Relaxed surfaces of AlB2 (P6/mmm)

Miller indices refer to the conventional cell with roughly a = 3.0 Å, c = 3.3 Å. A slab's termination, or an adsorbate's site, needn't be the most stable one. Unless it was free, the lattice is the bulk crystal's, which may come from another functional.

A (0001) slab with Al beyond the crystal's formula (5 Al and 8 B atoms), relaxed in r2SCAN+rVV10:
13
Lattice="2.9922 0 0 -1.4961 2.5914 0 0 0 26.9776" pbc="T T F"
Al 0 0 6.825
B 1.496 0.864 8.609
B 0 1.728 8.609
Al 0 0 10.198
B 1.496 0.864 11.862
B 0 1.728 11.862
Al 0 0 13.489
B 1.496 0.864 15.116
B 0 1.728 15.116
Al 0 0 16.78
B 1.496 0.864 18.369
B 0 1.728 18.369
Al 0 0 20.152

A (0001) slab (8 Al and 16 B atoms), relaxed in r2SCAN+rVV10:
24
Lattice="2.9922 0 0 0 5.1827 0 0 0 26.9776" pbc="T T F"
Al 0 0 7.058
B 0 1.721 8.62
B 0 3.462 8.62
B 1.496 0.87 8.673
B 1.496 4.312 8.673
Al 1.496 2.591 10.119
Al 0 0 10.207
B 1.496 0.868 11.869
B 0 1.728 11.864
B 0 3.454 11.864
B 1.496 4.315 11.869
Al 0 0 13.489
Al 1.496 2.591 13.489
B 1.496 0.868 15.109
B 0 1.728 15.113
B 0 3.454 15.113
B 1.496 4.315 15.109
Al 0 0 16.771
Al 1.496 2.591 16.859
B 1.496 0.87 18.304
B 1.496 4.312 18.304
B 0 1.721 18.358
B 0 3.462 18.358
Al 0 0 19.92

A (0001) slab with Al4 beyond the crystal's formula (12 Al and 16 B atoms), relaxed in r2SCAN+rVV10:
28
Lattice="2.9922 0 0 0 5.1827 0 0 0 33.5064" pbc="T T F"
Al 0.051 3.46 8.077
Al 0.051 0.085 10.108
Al 1.547 2.604 10.208
B 1.548 0.885 11.83
B 0.052 1.756 11.906
B 0.052 3.478 11.892
B 1.548 4.338 11.871
Al 0.052 0.024 13.462
Al 1.549 2.622 13.494
B 1.55 0.9 15.115
B 0.054 1.764 15.141
B 0.054 3.491 15.134
B 1.55 4.356 15.13
Al 0.053 0.037 16.743
Al 1.55 2.629 16.764
B 1.549 0.899 18.372
B 0.053 1.765 18.377
B 0.053 3.492 18.391
B 1.549 4.356 18.366
Al 0.054 0.031 20.013
Al 1.551 2.615 20.045
B 1.551 0.887 21.614
B 0.055 1.747 21.636
B 1.551 4.347 21.601
B 0.055 3.476 21.677
Al 0.056 0.012 23.299
Al 1.552 2.676 23.398
Al 1.552 0.869 25.43
